Relaxed point defects in Ag2HgGeTe2S2 (C2)

Each is one defect in a periodic cell, named by the atoms that it adds and removes. Nearby atoms may have rearranged, and its site needn't be the most stable one. Unless it was free, the lattice is the bulk crystal's, which may come from another functional.

One interstitial Mg atom (Ag12Ge6Hg6MgS12Te12, charge +2), loosely relaxed in r2SCAN+rVV10:
49
Lattice="4.1327 -8.8929 5.4029 4.1327 8.8929 5.4029 -5.0205 0 10.7058" pbc="T T T"
S 0.528 -1.517 1.961
Ag 1.656 3.238 3.651
Ag 1.772 -2.675 3.761
Te -0.251 1.272 4.455
Hg 4.13 -6.343 5.423
Hg 4.137 -0.424 5.423
Hg 4.136 5.633 5.416
Te 1.854 4.274 6.202
Te 1.845 -1.681 6.311
Ag -0.182 0.271 6.998
S 4.691 -4.438 7.216
S 4.738 1.539 7.224
S -1.965 -1.469 7.325
Ge 2.966 2.677 7.899
Ge 2.904 -3.359 8.009
Ge 2.888 8.527 8.085
S 1.257 1.417 8.723
S 1.136 -4.465 8.826
Ag -0.863 2.976 8.931
Ag 5.898 0.22 8.968
Ag -0.703 -2.762 9.054
Te 4.02 -1.779 9.802
Te -2.768 1.161 9.896
Te 3.835 4.188 9.946
Hg 1.62 -6.31 10.773
Hg 1.623 -1.032 10.79
Mg 1.621 2.649 10.753
Hg 1.603 5.832 10.768
Te 6.007 1.132 11.604
Te -0.61 4.166 11.566
Te -0.79 -1.818 11.699
Ag 3.974 -2.769 12.422
Ag -2.63 0.21 12.511
Ag 4.121 2.958 12.553
S 2.108 -4.45 12.677
S 1.985 1.408 12.777
Ge 0.347 8.535 13.434
Ge 0.329 -3.366 13.511
Ge 0.274 2.666 13.614
S 5.203 -1.485 14.181
S -1.45 -4.457 14.296
S -1.492 1.518 14.279
Ag 3.451 0.281 14.499
Te 1.394 -1.666 15.187
Te 1.393 4.29 15.286
Te 3.48 1.26 17.051
Ag 1.482 -2.663 17.732
Ag 1.595 3.26 17.829
S 2.716 -1.523 19.552

One interstitial Mg atom (Ag12Ge6Hg6MgS12Te12), loosely relaxed in r2SCAN+rVV10:
49
Lattice="4.1327 -8.8929 5.4029 4.1327 8.8929 5.4029 -5.0205 0 10.7058" pbc="T T T"
S 0.543 -1.459 2.042
Ag 1.618 -2.922 3.699
Ag 1.642 3.264 3.654
Te -0.266 1.321 4.514
Hg 3.839 -0.57 5.146
Hg 3.971 -5.993 5.634
Hg 4.162 5.636 5.571
Te 1.651 -1.861 6.263
Te 1.902 4.174 6.275
Ag -0.111 0.239 7.04
S 4.529 1.164 6.964
S 4.653 -4.183 7.372
S -2.151 -1.111 7.677
Ge 2.948 2.429 7.918
Ge 2.881 8.604 8.119
Ge 2.794 -3.243 8.168
Ge -3.896 0.053 8.449
Ag -0.932 -3.013 8.79
Ag 5.655 0.015 8.846
S 1.074 1.548 8.788
S 1.102 -4.509 8.891
Ag -0.588 3.442 9.042
Te 4.526 3.487 9.608
Te 3.747 -1.69 10.036
Te -2.832 1.718 10.081
Hg 1.425 -0.294 10.682
Hg 1.493 -6.417 10.814
Mg 0.645 6.903 11.248
Hg 2.736 5.191 11.255
Te -0.7 -1.846 11.466
Te 6.037 1.138 11.581
Te -0.805 4.395 11.621
Ag -2.508 0.129 12.292
S 1.948 1.668 12.491
S 2.106 -4.514 12.606
Ag 4.056 -2.904 12.57
Ag 4.122 2.93 12.614
Ge 0.36 -3.338 13.342
Ge 0.211 2.768 13.417
Ag 3.265 0.109 13.862
S -1.39 -4.485 14.073
S -1.518 1.537 14.107
S 5.184 -1.454 14.265
Te 1.296 -1.645 15.097
Te 1.29 4.175 15.33
Te 3.439 0.951 16.953
Ag 1.552 -2.397 17.784
Ag 1.505 2.88 17.84
S 2.723 -1.378 19.78

One interstitial Mg atom (Ag12Ge6Hg6MgS12Te12, charge +1, atomic moments summing to 0.7 μB), loosely relaxed in r2SCAN+rVV10:
49
Lattice="4.1327 -8.8929 5.4029 4.1327 8.8929 5.4029 -5.0205 0 10.7058" pbc="T T T"
S 0.508 -1.429 1.928
Ag 1.63 -2.819 3.62
Ag 1.662 3.277 3.648
Te -0.24 1.3 4.476
Hg 3.879 -0.486 5.275
Hg 4.094 5.599 5.529
Hg 4.03 -6.046 5.599
Te 1.691 -1.869 6.239
Te 1.822 4.175 6.252
Ag -0.085 0.219 7.003
S 4.572 1.297 7.082
S 4.727 -4.214 7.321
S -2.154 -1.207 7.462
Ge 2.891 2.496 7.949
Ge 2.873 -3.248 8.125
Ge 2.874 8.608 8.086
Ge -3.857 -0.035 8.36
Ag -0.936 -2.979 8.787
S 1.066 1.498 8.791
S 1.164 -4.424 8.958
Ag 5.77 0.204 8.959
Ag -0.686 3.306 8.971
Te 4.259 3.783 9.698
Te 3.837 -1.646 9.94
Te -2.8 1.585 10.043
Hg 1.481 -0.373 10.639
Hg 1.567 -6.388 10.787
Mg 0.337 7.141 11.119
Te -0.701 -1.828 11.462
Te 5.996 1.233 11.612
Te -0.587 4.297 11.562
Hg 2.404 4.836 11.559
Ag 3.987 -2.823 12.44
Ag -2.506 0.123 12.365
S 2.096 -4.484 12.61
S 1.988 1.564 12.566
Ag 4.127 2.873 12.863
Ge 0.326 -3.344 13.334
Ge 0.266 2.68 13.495
Ag 3.335 0.049 13.981
S -1.426 -4.462 14.128
S 5.261 -1.576 14.21
S -1.512 1.53 14.158
Te 1.261 -1.642 15.098
Te 1.292 4.199 15.345
Te 3.45 1.056 16.946
Ag 1.71 -2.545 17.692
Ag 1.476 2.977 17.911
S 2.71 -1.394 19.696

One interstitial Ni atom (Ag12Ge6Hg6NiS12Te12, charge +2, atomic moments summing to 1.7 μB), loosely relaxed in r2SCAN+rVV10:
49
Lattice="4.1327 -8.8929 5.4029 4.1327 8.8929 5.4029 -5.0205 0 10.7058" pbc="T T T"
S 0.466 -1.564 2.03
Ag 1.559 3.225 3.656
Ag 1.692 -2.655 3.89
Te -0.246 1.248 4.573
Hg 4.118 -6.259 5.424
Hg 4.131 -0.404 5.431
Hg 4.121 5.617 5.425
Te 1.862 4.213 6.25
Te 1.816 -1.577 6.413
S 4.677 -4.366 7.229
S -1.957 -1.396 7.25
Ag -0.124 0.432 7.274
S 4.814 1.505 7.266
Ge 3.07 2.668 7.958
Ge 2.879 -3.325 8.06
Ge 2.871 8.552 8.153
S 1.104 -4.483 8.79
Ag -0.79 -2.82 8.911
Ag -0.839 2.843 8.904
Ag 5.839 0.061 9.001
S 1.391 1.542 9.01
Te 3.994 -1.857 9.939
Te -2.832 1.135 9.907
Te 3.868 4.15 10.009
Ni 1.58 3.048 10.744
Hg 1.605 -6.27 10.774
Hg 1.601 -0.829 10.781
Hg 1.582 5.81 10.77
Te -0.691 4.141 11.518
Te -0.792 -1.885 11.582
Te 6.042 1.12 11.607
Ag -2.62 0.054 12.5
S 1.817 1.556 12.491
Ag 4.036 -2.849 12.58
Ag 4.071 2.834 12.602
S 2.106 -4.481 12.727
Ge 0.328 8.558 13.376
Ge 0.324 -3.336 13.469
Ge 0.138 2.666 13.564
Ag 3.351 0.439 14.21
S -1.59 1.48 14.25
S -1.468 -4.389 14.29
S 5.156 -1.407 14.262
Te 1.402 -1.567 15.092
Te 1.355 4.242 15.243
Te 3.454 1.231 16.933
Ag 1.519 -2.626 17.619
Ag 1.684 3.243 17.814
S 2.741 -1.567 19.498

One interstitial Ni atom (Ag12Ge6Hg6NiS12Te12, charge +4), loosely relaxed in r2SCAN+rVV10:
49
Lattice="4.1327 -8.8929 5.4029 4.1327 8.8929 5.4029 -5.0205 0 10.7058" pbc="T T T"
S 0.577 -1.472 1.796
Ag 1.519 -2.756 3.661
Ag 0.844 2.861 3.911
Te -0.555 0.797 4.781
Hg 4.194 -0.349 5.63
Te 1.985 4.16 6.092
Te 1.892 -1.756 6.236
S 4.805 -4.59 7.273
S -1.988 -1.57 7.358
S 4.66 1.535 7.351
Ag 0.002 -0.078 7.5
Ge 2.896 8.526 7.926
Ge 2.974 -3.319 8.044
Ge 2.858 2.668 8.066
S 1.154 -4.406 8.795
S 1.062 1.62 8.887
Ag 5.797 0.066 9.015
Ag -1.017 3.161 9.057
Ag -0.746 -2.713 9.206
Te 3.874 -1.763 9.933
Te -2.714 1.142 9.959
Te 3.826 4.209 9.96
Hg 1.491 -6.251 10.616
Hg 1.774 5.91 10.635
Hg 1.595 -0.373 10.658
Te 6.09 1.267 11.526
Te -0.48 4.218 11.56
Te -0.675 -1.584 11.697
Ag 4.02 -3.099 12.377
Ag 4.181 3.068 12.5
S 2.333 1.38 12.615
S 2.009 -4.502 12.659
Ag -2.688 0.279 12.712
Ni -2.305 3.8 13.221
Ge 0.671 2.655 13.31
Ge 0.4 8.575 13.415
Ge 0.314 -3.264 13.453
S 5.228 -1.587 13.959
S -1.421 1.974 13.956
S -1.493 -4.366 14.211
Ag 3.468 0.094 14.395
Te 1.346 -1.617 15.226
Te 1.559 4.134 15.283
Hg -0.868 -6.3 15.805
Hg -0.774 5.509 15.862
Te 3.458 1.164 16.956
Ag 1.465 -2.651 17.753
Ag 1.627 3.095 17.866
S 2.756 -1.494 19.533

One interstitial Ni atom (Ag12Ge6Hg6NiS12Te12), loosely relaxed in r2SCAN+rVV10:
49
Lattice="4.1327 -8.8929 5.4029 4.1327 8.8929 5.4029 -5.0205 0 10.7058" pbc="T T T"
S 0.601 -1.49 1.892
Ag 1.702 -2.924 3.603
Ag 1.793 2.924 3.746
Te -0.215 1.103 4.775
Te 1.925 -1.824 6.19
Te 1.922 4.232 6.199
S -1.976 -1.585 7.18
S 4.678 1.532 7.238
S 4.421 -4.758 7.42
Ag 0.063 -0.152 7.476
Ni 3.667 -6.963 7.785
Ge 2.899 2.629 8.031
Ge 2.991 8.617 8.024
Ge 2.815 -3.36 8.129
S 1.001 -4.399 8.908
Ag 5.914 0.126 8.878
S 1.134 1.548 8.877
Ag -0.758 3.286 8.942
Ag -0.779 -2.557 9.171
Te -2.569 1.125 9.688
Te 3.877 -1.689 9.845
Te 3.842 4.205 9.889
Hg 1.538 5.606 10.559
Hg 1.641 -6.28 10.759
Hg 1.613 -0.401 10.815
Te 5.985 1.244 11.464
Te -0.621 4.117 11.59
Te -0.69 -1.605 11.757
Ag 4.152 -2.704 12.424
Ag -2.963 0.609 12.428
Ag 4.154 3.146 12.475
S 2.177 -4.342 12.593
S 2.234 1.469 12.67
Ge 0.401 8.456 13.345
Ge 0.392 -3.289 13.433
Ge 0.459 2.596 13.426
S -1.333 -4.502 14.198
S 5.286 -1.351 14.171
S -1.262 1.386 14.162
Ag 3.199 0.105 14.498
Te 1.455 4.232 15.215
Te 1.425 -1.9 15.416
Hg -0.774 -6.514 15.831
Hg -0.81 -0.402 16.144
Hg -0.799 5.552 16.123
Te 3.502 1.227 17.016
Ag 1.577 3.211 17.778
Ag 1.427 -3.166 18.016
S 2.756 -1.559 19.529

One interstitial Ni atom (Ag12Ge6Hg6NiS12Te12, charge +1, atomic moments summing to 1 μB), loosely relaxed in r2SCAN+rVV10:
49
Lattice="4.1327 -8.8929 5.4029 4.1327 8.8929 5.4029 -5.0205 0 10.7058" pbc="T T T"
S 0.484 -1.535 1.989
Ag 1.557 3.197 3.653
Ag 1.669 -2.655 3.878
Te -0.248 1.222 4.577
Hg 4.12 -6.271 5.423
Hg 4.131 -0.461 5.429
Hg 4.119 5.607 5.425
Te 1.89 4.157 6.27
Te 1.804 -1.593 6.421
S 4.672 -4.366 7.24
S 4.817 1.445 7.239
S -1.952 -1.385 7.256
Ag -0.123 0.462 7.311
Ge 3.098 2.615 8.001
Ge 2.875 -3.328 8.073
Ge 2.872 8.542 8.132
S 1.102 -4.479 8.821
Ag -0.828 -2.843 8.916
Ag -0.785 2.943 8.887
Ag 5.831 0.094 9.054
S 1.374 1.555 9.067
Te -2.81 1.199 9.869
Te 3.972 -1.858 9.952
Te 3.945 4.103 9.956
Ni 1.575 3.175 10.736
Hg 1.602 -6.3 10.772
Hg 1.603 -0.752 10.781
Hg 1.579 5.783 10.799
Te -0.771 -1.875 11.571
Te 6.029 1.172 11.642
Te -0.794 4.079 11.563
Ag -2.604 0.104 12.444
S 1.825 1.587 12.424
Ag 4.076 -2.873 12.583
Ag 4.028 2.918 12.6
S 2.104 -4.47 12.688
Ge 0.331 8.554 13.403
Ge 0.328 -3.332 13.456
Ge 0.105 2.623 13.522
Ag 3.352 0.468 14.166
S -1.462 -4.384 14.283
S 5.159 -1.407 14.268
S -1.592 1.426 14.285
Te 1.42 -1.579 15.081
Te 1.327 4.184 15.226
Te 3.454 1.202 16.929
Ag 1.544 -2.632 17.628
Ag 1.679 3.212 17.83
S 2.733 -1.549 19.532

One interstitial Ni atom (Ag12Ge6Hg6NiS12Te12, charge +3, atomic moments summing to 0.8 μB), loosely relaxed in r2SCAN+rVV10:
49
Lattice="4.1327 -8.8929 5.4029 4.1327 8.8929 5.4029 -5.0205 0 10.7058" pbc="T T T"
S 0.556 -1.456 1.8
Ag 1.559 -2.8 3.597
Ag 0.834 2.926 3.966
Te -0.554 0.842 4.784
Hg 4.213 -0.362 5.667
Te 1.988 4.18 6.137
Te 1.907 -1.8 6.195
S 4.8 -4.603 7.283
S -1.997 -1.569 7.319
Ag 0.049 -0.123 7.447
S 4.682 1.541 7.351
Ge 2.97 -3.326 8.042
Ge 2.892 8.535 7.95
Ge 2.857 2.636 8.065
S 1.16 -4.432 8.788
S 1.065 1.577 8.876
Ag -0.973 3.143 9.039
Ag -0.71 -2.717 9.139
Ag 5.814 0.081 9.054
Te 3.874 -1.76 9.91
Te -2.699 1.117 9.917
Te 3.802 4.221 9.922
Hg 1.704 5.875 10.628
Hg 1.476 -6.243 10.677
Hg 1.584 -0.405 10.666
Te 6.069 1.279 11.559
Te -0.504 4.196 11.56
Te -0.691 -1.635 11.677
Ag 4.039 -3.031 12.381
Ag 4.132 3.118 12.46
S 2.301 1.38 12.599
S 2.042 -4.479 12.663
Ag -2.632 0.266 12.667
Ge 0.631 2.633 13.325
Ni -2.314 3.801 13.251
Ge 0.393 8.552 13.406
Ge 0.331 -3.268 13.457
S 5.204 -1.535 13.995
S -1.44 1.957 13.999
S -1.451 -4.382 14.241
Ag 3.463 0.19 14.428
Te 1.368 -1.613 15.224
Te 1.562 4.151 15.242
Hg -0.854 -6.361 15.831
Hg -0.768 5.498 15.887
Te 3.425 1.185 16.998
Ag 1.466 -2.658 17.749
Ag 1.601 3.194 17.848
S 2.753 -1.511 19.536

One interstitial Co atom (Ag12CoGe6Hg6S12Te12, charge +3, atomic moments summing to 3.4 μB), loosely relaxed in r2SCAN+rVV10:
49
Lattice="4.1327 -8.8929 5.4029 4.1327 8.8929 5.4029 -5.0205 0 10.7058" pbc="T T T"
S 0.498 -1.537 2.013
Ag 1.57 3.171 3.642
Ag 1.724 -2.683 3.834
Te -0.229 1.231 4.595
Te 1.896 4.238 6.193
Te 1.882 -1.592 6.359
S 4.747 -4.391 7.211
S -1.925 -1.417 7.312
Ag -0.083 0.353 7.265
S 4.819 1.548 7.266
Ge 2.946 -3.321 8.015
Ge 3.067 2.704 7.955
Ge 2.899 8.591 8.104
S 1.178 -4.479 8.782
Ag -0.826 2.855 8.871
Ag -0.731 -2.862 8.951
Ag 5.9 0.115 8.957
S 1.383 1.526 8.962
Te 4.018 -1.798 9.873
Te -2.784 1.158 9.927
Te 3.821 4.16 10.024
Hg 1.64 -6.247 10.774
Hg 1.642 -0.949 10.767
Co 1.635 2.896 10.754
Hg 1.618 5.871 10.758
Te -0.563 4.141 11.484
Te -0.74 -1.84 11.61
Te 6.057 1.143 11.571
Ag 4.048 -2.864 12.5
Ag -2.595 0.085 12.514
S 1.9 1.523 12.54
Ag 4.124 2.852 12.616
S 2.117 -4.462 12.722
Ge 0.377 8.594 13.411
Ge 0.342 -3.321 13.499
Ge 0.206 2.691 13.555
S 5.201 -1.429 14.18
Ag 3.389 0.364 14.23
S -1.534 1.512 14.228
S -1.454 -4.406 14.29
Te 1.4 -1.564 15.138
Te 1.389 4.258 15.28
Hg -0.873 -6.261 16.124
Hg -0.869 -0.332 16.125
Hg -0.865 5.662 16.115
Te 3.503 1.215 16.906
Ag 1.578 -2.666 17.65
Ag 1.735 3.2 17.821
S 2.779 -1.535 19.498

One interstitial Co atom (Ag12CoGe6Hg6S12Te12, charge +1, atomic moments summing to 1.9 μB), loosely relaxed in r2SCAN+rVV10:
49
Lattice="4.1327 -8.8929 5.4029 4.1327 8.8929 5.4029 -5.0205 0 10.7058" pbc="T T T"
S 0.471 -1.552 1.973
Ag 1.537 3.141 3.619
Ag 1.722 -2.6 3.867
Te -0.241 1.185 4.585
Hg 4.133 -6.245 5.422
Hg 4.129 -0.473 5.419
Hg 4.127 5.612 5.396
Te 1.917 4.131 6.218
Te 1.825 -1.606 6.437
S 4.707 -4.361 7.233
S 4.849 1.409 7.248
S -1.915 -1.394 7.291
Ag -0.107 0.473 7.345
Ge 3.124 2.6 7.961
Ge 2.897 -3.344 8.073
Ge 2.879 8.562 8.1
S 1.155 -4.549 8.806
Ag -0.85 -3.03 8.826
Ag -0.746 2.953 8.985
Ag 5.815 0.062 9.103
S 1.427 1.551 9.057
Te -2.794 1.194 9.892
Te 3.909 4.162 9.902
Te 3.959 -1.889 9.972
Hg 1.597 5.862 10.739
Hg 1.646 -6.304 10.804
Hg 1.607 -0.723 10.755
Co 1.629 3.186 10.763
Te -0.721 -1.961 11.5
Te 6.019 1.205 11.635
Te -0.68 4.133 11.609
Ag -2.527 -0.014 12.405
S 1.81 1.539 12.45
Ag 3.972 2.991 12.525
Ag 4.119 -2.965 12.589
S 2.124 -4.516 12.726
Ge 0.35 -3.342 13.445
Ge 0.36 8.554 13.419
Ge 0.108 2.578 13.554
S 5.143 -1.381 14.208
Ag 3.358 0.512 14.176
S -1.451 -4.372 14.283
S -1.615 1.38 14.252
Te 1.41 -1.576 15.063
Te 1.319 4.134 15.277
Te 3.498 1.19 16.935
Ag 1.543 -2.604 17.609
Ag 1.718 3.157 17.876
S 2.753 -1.549 19.525

One interstitial Co atom (Ag12CoGe6Hg6S12Te12, charge -1, atomic moments summing to 1.9 μB), loosely relaxed in r2SCAN+rVV10:
49
Lattice="4.1327 -8.8929 5.4029 4.1327 8.8929 5.4029 -5.0205 0 10.7058" pbc="T T T"
S 0.474 -1.523 2.048
Ag 1.751 -3.029 3.613
Ag 1.678 3.205 3.72
Te -0.214 1.248 4.605
Hg 4.156 -0.167 5.477
Hg 3.948 5.618 5.467
Te 2.041 -1.824 6.155
Te 1.774 4.144 6.354
Ag 0.043 -0.015 7.027
S 4.83 -4.405 7.238
S 4.688 1.57 7.398
S -1.591 -1.841 7.542
Ge 3.02 -3.357 8.029
Ge 2.823 2.572 8.157
Ge 2.859 8.535 8.258
S 1.372 -4.643 8.786
S 1.086 1.353 8.837
Ag -0.912 2.921 8.962
Ag 5.833 0.152 9.107
Ag -0.403 -3.03 9.338
Te -2.818 0.959 9.571
Te 3.878 -1.755 9.938
Te 3.806 4.177 9.956
Hg 1.466 -0.592 10.688
Hg 1.667 -6.364 10.992
Hg 1.625 5.581 11.04
Te -0.737 4.149 11.441
Te 6.067 1.152 11.73
Te -0.757 -1.857 11.763
Ag -2.71 0.23 12.25
S 1.928 1.562 12.374
Ag 4.089 3.049 12.476
Ag 4.132 -2.7 12.591
S 2.201 -4.379 12.722
Ge 0.4 8.064 13.088
Ge 0.237 2.655 13.353
Ge 0.379 -3.387 13.556
S -1.511 1.467 14.097
S -1.341 -4.65 14.225
Ag 3.311 0.782 14.209
S 5.086 -1.357 14.471
Te 1.407 -1.474 15.14
Te 1.187 4.366 15.1
Hg -0.722 -6.485 16.18
Co 3.694 -0.955 16.298
Te 3.296 1.578 16.802
Ag 1.705 -2.587 17.632
Ag 1.314 3.498 17.707
S 2.644 -1.568 19.684

One interstitial Co atom (Ag12CoGe6Hg6S12Te12, charge -3), relaxed in r2SCAN+rVV10:
49
Lattice="4.1327 -8.8929 5.4029 4.1327 8.8929 5.4029 -5.0205 0 10.7058" pbc="T T T"
Ag 1.433 -3.038 3.718
Te 0.32 0.818 4.041
Hg 3.457 5.109 4.988
Te 1.039 3.882 5.602
Hg 4.058 -0.427 5.877
Te 1.975 -2.152 6.414
Ag 0.235 0.019 6.813
S -2.093 -1.207 6.943
S 4.35 6.773 7.048
S 4.779 -4.637 7.253
S 4.538 1.675 7.273
Ge 2.66 2.935 7.912
Ge 2.942 8.268 7.876
S 0.984 1.526 8.672
Ge 2.559 -3.544 8.776
Ag -1.13 2.932 8.949
Co 3.727 -5.494 8.994
Ag -1.21 -2.129 9.025
Ag 5.713 0.296 8.95
S 0.395 -4.013 9.176
Te -2.752 0.868 9.914
Te 3.62 -1.421 9.99
Te 3.889 3.865 10.161
Hg 1.888 -6.24 10.56
Hg 1.827 5.61 10.655
Hg 1.419 0.068 10.817
Te -0.373 4.085 11.471
Te 6.181 1.197 11.577
Te -0.71 -1.561 11.771
Ag 4.115 -2.754 12.341
S 2.083 -4.287 12.794
S 2.459 1.609 12.771
Ag 4.754 3.085 12.918
Ag -2.747 -0.46 13.232
Ge 0.674 2.726 13.469
Ge 0.325 -3.221 13.556
Ag -2.61 3.021 13.665
S -1.413 -4.48 14.184
S 5.231 -1.544 14.182
S -0.924 1.391 14.193
Ag 3.196 0.006 14.552
Te 1.158 4.575 15.256
Te 1.291 -1.774 15.509
Hg -0.579 -6.269 16.071
Te 3.588 1.505 16.858
Ag 1.51 3.254 17.665
Ag 1.792 -3.103 17.944
Ge 4.386 -0.171 18.633
S 2.634 -1.306 19.432

One interstitial Co atom (Ag12CoGe6Hg6S12Te12, charge -2, atomic moments summing to 1.1 μB), loosely relaxed in r2SCAN+rVV10:
49
Lattice="4.1327 -8.8929 5.4029 4.1327 8.8929 5.4029 -5.0205 0 10.7058" pbc="T T T"
S 0.549 -1.414 1.924
Ag 1.961 3.176 3.608
Ag 1.41 -2.988 3.735
Te -0.237 1.497 4.392
Hg 3.907 5.71 5.324
Te 2.125 -1.678 6.164
Te 1.835 4.139 6.286
S -1.18 -1.757 6.482
Ag 0.138 0.308 6.884
S 4.513 -4.491 7.368
S 4.755 1.643 7.4
Ge 2.966 8.731 8.014
Ge 2.824 -3.24 8.116
Ge 2.922 2.714 8.2
Ag -1.021 2.661 8.646
S 0.969 -4.308 8.779
S 1.17 1.427 8.817
Ag -1.028 -2.542 8.855
Ag 5.725 0.075 9.035
Te -2.982 1.064 9.814
Te 3.827 -1.759 10.043
Te 3.308 4.496 10.005
Hg 1.45 -6.17 10.568
Hg 1.619 -0.275 10.866
Co 1.106 8.123 11.177
Hg 0.4 5.697 11.291
Te -0.661 -1.725 11.541
Te 5.983 1.29 11.547
Te -1.003 3.42 11.57
Ag 4.13 3.246 12.282
Ag -2.498 0.295 12.421
S 2.146 -4.425 12.649
Ag 4.13 -2.801 12.722
S 2.181 1.494 12.765
Ge 0.378 -3.261 13.41
Ge 0.336 2.48 13.582
Ge 0.75 7.736 13.578
S -1.453 -4.359 14.127
S 5.353 -1.263 14.29
S -1.317 1.249 14.432
Ag 3.378 0.361 14.586
Te 1.271 4.322 15.186
Te 1.582 -1.844 15.279
Hg -0.915 -6.167 15.991
Hg -0.496 -0.422 16.447
Te 3.664 1.146 17.192
Ag 1.631 3.275 17.677
Ag 1.623 -3.164 17.852
S 2.535 -1.578 19.506

One interstitial Co atom (Ag12CoGe6Hg6S12Te12, atomic moments summing to 1.1 μB), loosely relaxed in r2SCAN+rVV10:
49
Lattice="4.1327 -8.8929 5.4029 4.1327 8.8929 5.4029 -5.0205 0 10.7058" pbc="T T T"
S 0.491 -1.553 1.974
Ag 1.523 3.091 3.634
Ag 1.55 -2.697 3.927
Te -0.231 1.141 4.611
Hg 4.132 -0.544 5.424
Te 1.952 4.104 6.24
Te 1.807 -1.616 6.456
S 4.847 1.337 7.223
S 4.72 -4.342 7.273
S -1.918 -1.368 7.27
Ag -0.105 0.452 7.438
Ge 3.164 2.564 7.987
Ge 2.898 8.622 8.02
Ge 2.913 -3.316 8.104
Ag -0.911 -3.023 8.813
Ag -0.726 3.02 8.836
S 1.166 -4.487 8.891
Ag 5.856 0.107 9.15
S 1.399 1.642 9.113
Te -2.787 1.275 9.87
Te 3.98 -1.859 9.986
Te 4.06 3.928 9.971
Hg 1.567 5.835 10.573
Hg 1.621 -0.64 10.729
Hg 1.64 -6.373 10.786
Co 1.639 3.286 10.826
Te -0.717 -1.905 11.471
Te 6.029 1.347 11.624
Te -0.792 3.919 11.59
Ag -2.565 0.044 12.352
S 1.838 1.587 12.436
S 2.102 -4.474 12.646
Ag 4.157 -2.982 12.595
Ag 3.918 3.052 12.727
Ge 0.341 -3.301 13.402
Ge 0.382 8.557 13.449
Ge 0.063 2.511 13.559
S 5.146 -1.285 14.124
S -1.465 -4.323 14.235
Ag 3.323 0.505 14.163
S -1.633 1.291 14.3
Te 1.433 -1.606 15.075
Te 1.296 4.094 15.266
Hg -0.874 -6.153 16.087
Hg -0.886 5.617 16.1
Te 3.486 1.165 16.943
Ag 1.692 -2.714 17.589
Ag 1.702 3.12 17.882
S 2.753 -1.548 19.526

One interstitial Co atom (Ag12CoGe6Hg6S12Te12, charge +2, atomic moments summing to 2.7 μB), loosely relaxed in r2SCAN+rVV10:
49
Lattice="4.1327 -8.8929 5.4029 4.1327 8.8929 5.4029 -5.0205 0 10.7058" pbc="T T T"
S 0.507 -1.551 2.017
Ag 1.585 3.22 3.638
Ag 1.699 -2.666 3.891
Te -0.243 1.251 4.528
Hg 4.121 -6.285 5.415
Hg 4.14 -0.414 5.423
Hg 4.131 5.653 5.438
Te 1.889 4.217 6.215
Te 1.844 -1.593 6.406
S 4.697 -4.39 7.209
Ag -0.14 0.436 7.195
S 4.831 1.505 7.244
S -1.929 -1.415 7.28
Ge 3.082 2.665 7.927
Ge 2.899 -3.346 8.037
Ge 2.889 8.533 8.125
S 1.13 -4.507 8.782
Ag -0.752 -2.854 8.931
S 1.401 1.489 8.919
Ag -0.793 2.878 8.888
Ag 5.856 0.068 8.986
Te 3.996 -1.854 9.907
Te -2.798 1.162 9.886
Te 3.803 4.144 9.992
Hg 1.62 -6.285 10.769
Hg 1.622 -0.928 10.774
Co 1.587 2.86 10.763
Hg 1.563 5.812 10.797
Te -0.629 4.12 11.531
Te -0.764 -1.87 11.6
Te 6.043 1.103 11.596
Ag 4.037 -2.882 12.55
Ag -2.591 0.101 12.467
S 1.85 1.51 12.596
Ag 4.087 2.843 12.562
S 2.1 -4.486 12.71
Ge 0.355 8.547 13.397
Ge 0.328 -3.344 13.484
Ge 0.174 2.675 13.612
S 5.183 -1.45 14.229
S -1.467 -4.401 14.297
Ag 3.416 0.409 14.276
S -1.564 1.482 14.26
Te 1.404 -1.583 15.098
Te 1.363 4.272 15.286
Te 3.485 1.223 16.96
Ag 1.515 -2.632 17.628
Ag 1.695 3.23 17.828
S 2.758 -1.57 19.5
